Relaxed structures: NaLaSe2

In NaLaSe2, a fraction x of the Se atoms was replaced by S. Every composition used one cell of 8 atoms with 4 of these sites, and the atoms and the lattice relaxed.

Na2La2Se3S (Cm), relaxed in PBEsol (our DFT code):
{"group": "Cm", "cell": {"a": 13.735, "b": 4.293, "c": 7.438, "beta": 100.43}, "sites": [["La", "2a", 0.2515, 0, 0.7543], ["La", "2a", 0.2545, 0.5, 0.2478], ["Na", "2a", 0.0005, 0.5, 0.4926], ["Na", "2a", 0.4978, 0.5, 0.0065], ["S", "2a", 0.3628, 0, 0.1202], ["Se", "2a", 0.129, 0.5, 0.8773], ["Se", "2a", 0.1313, 0, 0.3761], ["Se", "2a", 0.3726, 0.5, 0.6252]]}

Na2La2Se3S (Cm), relaxed in mBEEF (VASP):
{"group": "Cm", "cell": {"a": 13.828, "b": 4.324, "c": 7.5, "beta": 100.23}, "sites": [["La", "2a", 0.251, 0, 0.7521], ["La", "2a", 0.2546, 0.5, 0.2465], ["Na", "2a", 0.0027, 0.5, 0.5037], ["Na", "2a", 0.4968, 0.5, 0.0049], ["S", "2a", 0.3631, 0, 0.1173], ["Se", "2a", 0.1286, 0.5, 0.8771], ["Se", "2a", 0.1302, 0, 0.3748], ["Se", "2a", 0.3729, 0.5, 0.6236]]}

Na2La2Se3S (Cm), relaxed in PBEsol+D3(BJ) (SIESTA):
{"group": "Cm", "cell": {"a": 13.291, "b": 4.249, "c": 7.364, "beta": 100.67}, "sites": [["La", "2a", 0.2515, 0, 0.7543], ["La", "2a", 0.2548, 0.5, 0.2477], ["Na", "2a", 0, 0.5, 0.491], ["Na", "2a", 0.497, 0.5, 0.0081], ["S", "2a", 0.368, 0, 0.1217], ["Se", "2a", 0.1242, 0.5, 0.8759], ["Se", "2a", 0.1274, 0, 0.3746], ["Se", "2a", 0.3771, 0.5, 0.6267]]}

NaLaSeS (C2/m), relaxed in PBEsol (our DFT code):
{"group": "C2/m", "cell": {"a": 13.585, "b": 4.253, "c": 7.373, "beta": 100.51}, "sites": [["La", "2b", 0, 0.5, 0], ["La", "2c", 0, 0, 0.5], ["Na", "4i", 0.2471, 0, 0.2653], ["S", "4i", 0.1128, 0.5, 0.3714], ["Se", "4i", 0.1246, 0, 0.8748]]}

NaLaSeS (C2/m), relaxed in LDA (Quantum ESPRESSO):
{"group": "C2/m", "cell": {"a": 13.304, "b": 4.217, "c": 7.31, "beta": 100.66}, "sites": [["La", "2b", 0, 0.5, 0], ["La", "2c", 0, 0, 0.5], ["Na", "4i", 0.2471, 0, 0.2665], ["S", "4i", 0.1149, 0.5, 0.3722], ["Se", "4i", 0.1266, 0, 0.8755]]}

NaLaSeS (C2/m), relaxed in mBEEF (VASP):
{"group": "C2/m", "cell": {"a": 13.698, "b": 4.289, "c": 7.424, "beta": 100.49}, "sites": [["La", "2b", 0, 0.5, 0], ["La", "2c", 0, 0, 0.5], ["Na", "4i", 0.2479, 0.5, 0.7326], ["S", "4i", 0.114, 0.5, 0.3721], ["Se", "4i", 0.1244, 0, 0.875]]}

NaLaSeS (C2/m), relaxed in PBEsol+D3(BJ) (SIESTA):
{"group": "C2/m", "cell": {"a": 13.156, "b": 4.21, "c": 7.299, "beta": 100.76}, "sites": [["La", "2b", 0, 0.5, 0], ["La", "2c", 0, 0, 0.5], ["Na", "4i", 0.2469, 0, 0.2676], ["S", "4i", 0.1172, 0.5, 0.3729], ["Se", "4i", 0.1292, 0, 0.8763]]}

Na2La2SeS3 (Cm), relaxed in PBEsol (our DFT code):
{"group": "Cm", "cell": {"a": 13.44, "b": 4.221, "c": 7.315, "beta": 100.48}, "sites": [["La", "2a", 0.2512, 0, 0.7537], ["La", "2a", 0.2548, 0.5, 0.2482], ["Na", "2a", 0.0006, 0, 0.9914], ["Na", "2a", 0.4976, 0, 0.5085], ["S", "2a", 0.1359, 0.5, 0.8796], ["S", "2a", 0.366, 0.5, 0.6234], ["S", "2a", 0.3677, 0, 0.1211], ["Se", "2a", 0.1261, 0, 0.3741]]}

Na2La2SeS3 (Cm), relaxed in PBEsol+D3(BJ) (SIESTA):
{"group": "Cm", "cell": {"a": 13.026, "b": 4.179, "c": 7.243, "beta": 100.69}, "sites": [["La", "2a", 0.251, 0, 0.7538], ["La", "2a", 0.2553, 0.5, 0.2482], ["Na", "2a", 0.0002, 0, 0.9906], ["Na", "2a", 0.4973, 0, 0.5092], ["S", "2a", 0.1312, 0.5, 0.8784], ["S", "2a", 0.3701, 0.5, 0.625], ["S", "2a", 0.3727, 0, 0.1223], ["Se", "2a", 0.1221, 0, 0.3725]]}

NaLaS2 (R-3m), relaxed in LDA (Quantum ESPRESSO):
{"group": "R-3m", "cell": {"a": 4.153, "c": 19.184}, "sites": [["La", "3b", 0, 0, 0.5], ["Na", "3a", 0, 0, 0], ["S", "6c", 0, 0, 0.2465]]}
